Relaxed crystal structures

YbPd2Sn (Fm-3m), relaxed in r2SCAN:
{"group": "Fm-3m", "cell": {"a": 6.716}, "sites": [["Yb", "4a", 0, 0, 0], ["Sn", "4b", 0.5, 0.5, 0.5], ["Pd", "8c", 0.25, 0.25, 0.25]]}

La2Pd6Cu (Fm-3m), relaxed in r2SCAN:
{"group": "Fm-3m", "cell": {"a": 8.762}, "sites": [["Cu", "4a", 0, 0, 0], ["La", "8c", 0.25, 0.25, 0.25], ["Pd", "24e", 0.2761, 0, 0]]}

LaPd5Cu2 (I4/mmm), relaxed in r2SCAN:
{"group": "I4/mmm", "cell": {"a": 4.235, "c": 14.191}, "sites": [["La", "2a", 0, 0, 0], ["Pd", "2b", 0, 0, 0.5], ["Pd", "8g", 0, 0.5, 0.145], ["Cu", "4e", 0, 0, 0.2522]]}

LaPd5CuSn (P4/mmm), relaxed in r2SCAN:
{"group": "P4/mmm", "cell": {"a": 4.205, "c": 7.709}, "sites": [["La", "1a", 0, 0, 0], ["Pd", "1c", 0.5, 0.5, 0], ["Pd", "4i", 0, 0.5, 0.2789], ["Sn", "1b", 0, 0, 0.5], ["Cu", "1d", 0.5, 0.5, 0.5]]}

YPd4Cu (I4/mmm), relaxed in r2SCAN:
{"group": "I4/mmm", "cell": {"a": 4.12, "c": 22.463}, "sites": [["Y", "4e", 0, 0, 0.0906], ["Pd", "4c", 0, 0.5, 0], ["Pd", "4e", 0, 0, 0.4092], ["Pd", "8g", 0, 0.5, 0.1804], ["Cu", "4e", 0, 0, 0.2507]]}

YPd6Sn (Fm-3m), relaxed in LDA:
{"group": "Fm-3m", "cell": {"a": 7.948}, "sites": [["Y", "4a", 0, 0, 0], ["Sn", "4b", 0.5, 0.5, 0.5], ["Pd", "24d", 0, 0.25, 0.25]]}

LaPd6Sn (Fm-3m), relaxed in r2SCAN:
{"group": "Fm-3m", "cell": {"a": 8.19}, "sites": [["La", "4a", 0, 0, 0], ["Sn", "4b", 0.5, 0.5, 0.5], ["Pd", "24d", 0, 0.25, 0.25]]}

LaPd6Sn (Fm-3m), relaxed in LDA:
{"group": "Fm-3m", "cell": {"a": 8.038}, "sites": [["La", "4a", 0, 0, 0], ["Sn", "4b", 0.5, 0.5, 0.5], ["Pd", "24d", 0, 0.25, 0.25]]}

LaPd6Sn (P4/mmm), relaxed in r2SCAN:
{"group": "P4/mmm", "cell": {"a": 4.123, "c": 16.273}, "sites": [["La", "2g", 0, 0, 0.1315], ["Sn", "2g", 0, 0, 0.3815], ["Pd", "2h", 0.5, 0.5, 0.1338], ["Pd", "2h", 0.5, 0.5, 0.3821], ["Pd", "2f", 0, 0.5, 0], ["Pd", "4i", 0, 0.5, 0.2648], ["Pd", "2e", 0, 0.5, 0.5]]}

LaPd6Sn (P4/mmm), relaxed in r2SCAN:
{"group": "P4/mmm", "cell": {"a": 5.789, "c": 4.121}, "sites": [["La", "1a", 0, 0, 0], ["Sn", "1c", 0.5, 0.5, 0], ["Pd", "2f", 0, 0.5, 0], ["Pd", "4k", 0.2593, 0.2593, 0.5]]}
